Relaxed structures from a DFT study of CH3CCHCCH2 adsorbed on Al/Ni-terminated NiAl(110)

They can include metastable forms and reference structures, such as a clean host or a free molecule. Learned potentials proposed many of the starting structures, and made any amorphous part.

A slab (Al32C5H6Ni32), relaxed in rev-vdW-DF2 with the first 32 atoms held:
75
Lattice="9.9787 0 0 -3.3262 9.408 0 0 0 22.5" pbc="T T F"
Ni 0 0 6
Al 2.495 0 6
Ni 4.989 0 6
Al 7.484 0 6
Al -0.832 2.352 6
Ni 1.663 2.352 6
Al 4.158 2.352 6
Ni 6.652 2.352 6
Ni -1.663 4.704 6
Al 0.832 4.704 6
Ni 3.326 4.704 6
Al 5.821 4.704 6
Al -2.495 7.056 6
Ni 0 7.056 6
Al 2.495 7.056 6
Ni 4.989 7.056 6
Al 0.832 1.176 8.037
Ni 3.326 1.176 8.037
Al 5.821 1.176 8.037
Ni 8.316 1.176 8.037
Ni 0 3.528 8.037
Al 2.495 3.528 8.037
Ni 4.989 3.528 8.037
Al 7.484 3.528 8.037
Al -0.832 5.88 8.037
Ni 1.663 5.88 8.037
Al 4.158 5.88 8.037
Ni 6.653 5.88 8.037
Ni -1.663 8.232 8.037
Al 0.832 8.232 8.037
Ni 3.326 8.232 8.037
Al 5.821 8.232 8.037
Ni 1.659 2.348 10.016
Al 4.142 2.372 10.032
Al 0.83 4.705 10.026
Ni 3.319 4.728 10.021
Al 5.814 4.731 10.025
Ni -0.012 7.039 10.003
Al 7.477 7.047 10.034
Al -0.846 9.391 10.008
Ni 5.006 0.033 10.078
Al 7.469 0.031 10.126
Ni 9.941 0.013 10.062
Al 9.13 2.349 10.076
Ni 6.647 2.374 10.119
Ni 8.293 4.662 10.094
Al 2.494 7.084 10.076
Ni 4.955 7.091 10.064
Ni 3.278 1.143 11.912
Ni 0.08 3.571 11.946
Ni 4.968 3.608 11.925
Ni 1.638 5.855 11.956
Ni 6.655 5.866 11.975
Ni -1.65 8.202 11.96
Ni 8.559 1.116 12.118
Al 0.926 1.154 12.115
Al 2.524 3.523 12.137
Al -0.838 5.888 12.142
Al 0.791 8.204 12.06
Ni 3.355 8.169 12.133
Al 5.894 8.165 12.118
Al 5.638 1.292 12.18
Al 4.151 5.874 12.166
Al 7.409 3.543 12.311
C 6.659 0.421 13.628
C 8.238 2.407 13.778
C 7.861 1.079 14.089
C 2.969 8.549 14.133
H -0.071 3.771 14.273
H 1.911 8.347 14.337
C -0.734 3.02 14.737
H 3.633 8.031 14.839
H 8.418 0.573 14.898
H -0.097 2.258 15.221
H 8.69 3.552 15.531

A slab (Al32C5H6Ni32), relaxed in rev-vdW-DF2 with the first 32 atoms held:
75
Lattice="9.9787 0 0 -3.3262 9.408 0 0 0 22.5" pbc="T T F"
Ni 0 0 6
Al 2.495 0 6
Ni 4.989 0 6
Al 7.484 0 6
Al -0.832 2.352 6
Ni 1.663 2.352 6
Al 4.158 2.352 6
Ni 6.652 2.352 6
Ni -1.663 4.704 6
Al 0.832 4.704 6
Ni 3.326 4.704 6
Al 5.821 4.704 6
Al -2.495 7.056 6
Ni 0 7.056 6
Al 2.495 7.056 6
Ni 4.989 7.056 6
Al 0.832 1.176 8.037
Ni 3.326 1.176 8.037
Al 5.821 1.176 8.037
Ni 8.316 1.176 8.037
Ni 0 3.528 8.037
Al 2.495 3.528 8.037
Ni 4.989 3.528 8.037
Al 7.484 3.528 8.037
Al -0.832 5.88 8.037
Ni 1.663 5.88 8.037
Al 4.158 5.88 8.037
Ni 6.653 5.88 8.037
Ni -1.663 8.232 8.037
Al 0.832 8.232 8.037
Ni 3.326 8.232 8.037
Al 5.821 8.232 8.037
Ni 1.677 2.361 10.025
Ni -1.663 4.722 10.048
Al 0.842 4.704 10.034
Ni -0.012 7.049 10.023
Al 2.465 7.018 9.998
Al -2.494 7.082 10.021
Ni 4.98 7.057 10.012
Al -0.846 9.403 10.033
Al 7.472 0.019 10.079
Ni 9.95 0.033 10.058
Al -0.832 2.362 10.087
Al 4.183 2.359 10.111
Ni 6.67 2.353 10.131
Ni 3.361 4.669 10.066
Al 5.83 4.696 10.056
Ni 1.661 9.405 10.062
Ni 6.676 5.976 11.932
Ni 3.226 8.105 11.873
Ni 3.25 1.114 11.966
Ni 0.059 3.597 11.973
Ni 1.641 5.862 11.975
Ni -1.683 8.235 11.971
Al 0.838 1.204 12.145
Ni 8.367 1.159 12.094
Ni 5.023 3.663 12.117
Al 4.118 5.914 12.099
Al 5.808 8.242 12.092
Al 5.689 1.133 12.197
Al 2.518 3.515 12.177
Al 7.548 3.576 12.173
Al -0.827 5.901 12.185
Al 0.788 8.203 12.176
C 7.032 1.446 13.645
C 6.018 3.746 13.816
C 8.037 0.544 14.087
H 4.454 8.89 14.18
C 6.9 2.76 14.254
H 6.103 5.868 14.368
H 8.785 0.88 14.817
C 5.794 4.892 14.783
H 4.72 4.979 15.017
H 7.446 2.929 15.198
H 6.338 4.738 15.732

A slab (Al32C5H6Ni32), relaxed in rev-vdW-DF2 with the first 32 atoms held:
75
Lattice="9.9787 0 0 -3.3262 9.408 0 0 0 22.5" pbc="T T F"
Ni 0 0 6
Al 2.495 0 6
Ni 4.989 0 6
Al 7.484 0 6
Al -0.832 2.352 6
Ni 1.663 2.352 6
Al 4.158 2.352 6
Ni 6.652 2.352 6
Ni -1.663 4.704 6
Al 0.832 4.704 6
Ni 3.326 4.704 6
Al 5.821 4.704 6
Al -2.495 7.056 6
Ni 0 7.056 6
Al 2.495 7.056 6
Ni 4.989 7.056 6
Al 0.832 1.176 8.037
Ni 3.326 1.176 8.037
Al 5.821 1.176 8.037
Ni 8.316 1.176 8.037
Ni 0 3.528 8.037
Al 2.495 3.528 8.037
Ni 4.989 3.528 8.037
Al 7.484 3.528 8.037
Al -0.832 5.88 8.037
Ni 1.663 5.88 8.037
Al 4.158 5.88 8.037
Ni 6.653 5.88 8.037
Ni -1.663 8.232 8.037
Al 0.832 8.232 8.037
Ni 3.326 8.232 8.037
Al 5.821 8.232 8.037
Ni 9.969 0.004 10.034
Ni 1.649 2.351 10.027
Al 0.828 4.714 10.028
Ni 3.33 4.687 10.03
Al 5.823 4.725 10.047
Ni -0.011 7.065 10.03
Al 2.469 7.056 10.02
Ni 4.984 7.064 10.011
Al -0.842 9.405 10.04
Ni 4.997 0.012 10.072
Al 7.477 0.026 10.072
Al 4.15 2.349 10.084
Ni 6.627 2.367 10.075
Al 9.142 2.35 10.067
Ni 8.288 4.729 10.095
Al 7.47 7.057 10.085
Ni 3.284 8.198 11.924
Ni 3.26 1.133 11.98
Ni 8.299 1.179 12.047
Ni 0.058 3.583 11.957
Ni 4.912 3.677 11.996
Ni 1.637 5.886 11.969
Ni -1.656 8.264 11.983
Al 7.588 3.499 12.102
Al 4.077 5.942 12.061
Ni 6.652 5.862 12.132
Al 5.817 8.223 12.1
Al 0.806 1.188 12.157
Al 2.492 3.523 12.166
Al -0.812 5.912 12.163
Al 0.818 8.23 12.19
Al 5.727 1.191 12.262
C 5.985 4.157 13.548
C 6.954 1.805 13.764
C 6.008 5.519 14.05
C 6.847 3.176 14.154
H 5.036 5.971 14.301
H 4.219 9.264 14.564
C 7.56 0.918 14.841
H 6.762 5.788 14.806
H 8.602 1.194 15.078
H 7.387 3.492 15.063
H 6.972 1.035 15.77

A slab (Al32C5H6Ni32), relaxed in rev-vdW-DF2 with the first 32 atoms held:
75
Lattice="9.9787 0 0 -3.3262 9.408 0 0 0 22.5" pbc="T T F"
Ni 0 0 6
Al 2.495 0 6
Ni 4.989 0 6
Al 7.484 0 6
Al -0.832 2.352 6
Ni 1.663 2.352 6
Al 4.158 2.352 6
Ni 6.652 2.352 6
Ni -1.663 4.704 6
Al 0.832 4.704 6
Ni 3.326 4.704 6
Al 5.821 4.704 6
Al -2.495 7.056 6
Ni 0 7.056 6
Al 2.495 7.056 6
Ni 4.989 7.056 6
Al 0.832 1.176 8.037
Ni 3.326 1.176 8.037
Al 5.821 1.176 8.037
Ni 8.316 1.176 8.037
Ni 0 3.528 8.037
Al 2.495 3.528 8.037
Ni 4.989 3.528 8.037
Al 7.484 3.528 8.037
Al -0.832 5.88 8.037
Ni 1.663 5.88 8.037
Al 4.158 5.88 8.037
Ni 6.653 5.88 8.037
Ni -1.663 8.232 8.037
Al 0.832 8.232 8.037
Ni 3.326 8.232 8.037
Al 5.821 8.232 8.037
Ni 4.988 0.011 10.025
Al 4.151 2.359 10.038
Ni 6.632 2.351 10.019
Al 5.825 4.712 10.032
Al -2.489 7.059 10.043
Ni 4.994 7.067 10.006
Al -0.833 9.403 10.049
Al 4.147 9.401 10.011
Ni 0.003 0.019 10.076
Al 9.136 2.341 10.057
Ni 1.641 2.351 10.122
Ni -1.64 4.693 10.055
Al 0.839 4.708 10.083
Ni 3.303 4.701 10.057
Ni 0.029 7.042 10.065
Al 2.489 7.054 10.078
Ni 8.231 1.109 11.921
Ni 3.329 1.187 11.942
Ni 4.985 3.549 11.947
Ni -0.147 3.575 11.994
Ni 6.649 5.896 11.968
Ni -1.669 8.226 11.974
Ni 3.348 8.283 11.959
Al 7.423 3.53 12.137
Ni 1.622 5.902 12.116
Al 4.185 5.907 12.065
Al 5.814 8.214 12.146
Al 5.792 1.192 12.178
Al 2.533 3.541 12.207
Al -0.864 5.913 12.17
Al 0.831 8.267 12.155
Al 0.851 1.144 12.282
C 0.541 3.072 13.702
C 1.982 5.147 13.851
H 9.213 1.417 14.213
C 0.255 1.808 14.28
C 1.58 3.875 14.297
H 3.368 6.748 14.469
C 2.754 5.937 14.887
H 0.815 1.466 15.162
H 1.984 3.517 15.26
H 3.382 5.293 15.525
H 2.011 6.426 15.544

A slab (Al32C5H6Ni32), relaxed in rev-vdW-DF2 with the first 32 atoms held:
75
Lattice="9.9787 0 0 -3.3262 9.408 0 0 0 22.5" pbc="T T F"
Ni 0 0 6
Al 2.495 0 6
Ni 4.989 0 6
Al 7.484 0 6
Al -0.832 2.352 6
Ni 1.663 2.352 6
Al 4.158 2.352 6
Ni 6.652 2.352 6
Ni -1.663 4.704 6
Al 0.832 4.704 6
Ni 3.326 4.704 6
Al 5.821 4.704 6
Al -2.495 7.056 6
Ni 0 7.056 6
Al 2.495 7.056 6
Ni 4.989 7.056 6
Al 0.832 1.176 8.037
Ni 3.326 1.176 8.037
Al 5.821 1.176 8.037
Ni 8.316 1.176 8.037
Ni 0 3.528 8.037
Al 2.495 3.528 8.037
Ni 4.989 3.528 8.037
Al 7.484 3.528 8.037
Al -0.832 5.88 8.037
Ni 1.663 5.88 8.037
Al 4.158 5.88 8.037
Ni 6.653 5.88 8.037
Ni -1.663 8.232 8.037
Al 0.832 8.232 8.037
Ni 3.326 8.232 8.037
Al 5.821 8.232 8.037
Al 7.49 0.008 9.997
Al -0.812 2.365 10.039
Ni 6.662 2.386 9.988
Al 0.827 4.699 10.028
Ni 3.316 4.706 10.018
Al 5.815 4.707 10.02
Ni 8.316 4.699 10.015
Al 2.484 7.043 10.047
Ni 4.97 7.035 10
Ni 0.028 0.024 10.089
Ni 1.684 2.306 10.126
Al 4.159 2.35 10.056
Ni -0.013 7.095 10.133
Al 7.479 7.052 10.057
Ni 1.639 9.384 10.074
Al -0.834 9.402 10.182
Ni 8.3 1.202 11.898
Ni 3.377 8.255 11.91
Al 5.899 1.212 12.031
Ni 0.002 3.549 11.971
Ni 5.029 3.581 11.951
Ni 1.645 5.824 11.961
Ni 6.591 5.812 11.959
Ni 3.438 1.322 12.119
Al -0.858 5.846 12.148
Ni -1.835 8.108 12.119
Al 5.764 8.203 12.052
Al 7.5 3.529 12.173
Al 2.509 3.563 12.158
Al 4.132 5.888 12.169
Al 0.986 8.148 12.244
Al 0.784 1.241 12.32
C 0.122 9.237 13.646
C -2.419 9.314 13.824
C -1.187 8.687 14.037
C 3.854 1.067 14.165
H 4.918 1.297 14.31
H 5.43 9.163 14.412
H 3.196 1.623 14.846
H -1.129 7.869 14.775
C 6.446 8.976 14.802
H 6.498 7.932 15.158
H 9.881 0.226 15.682
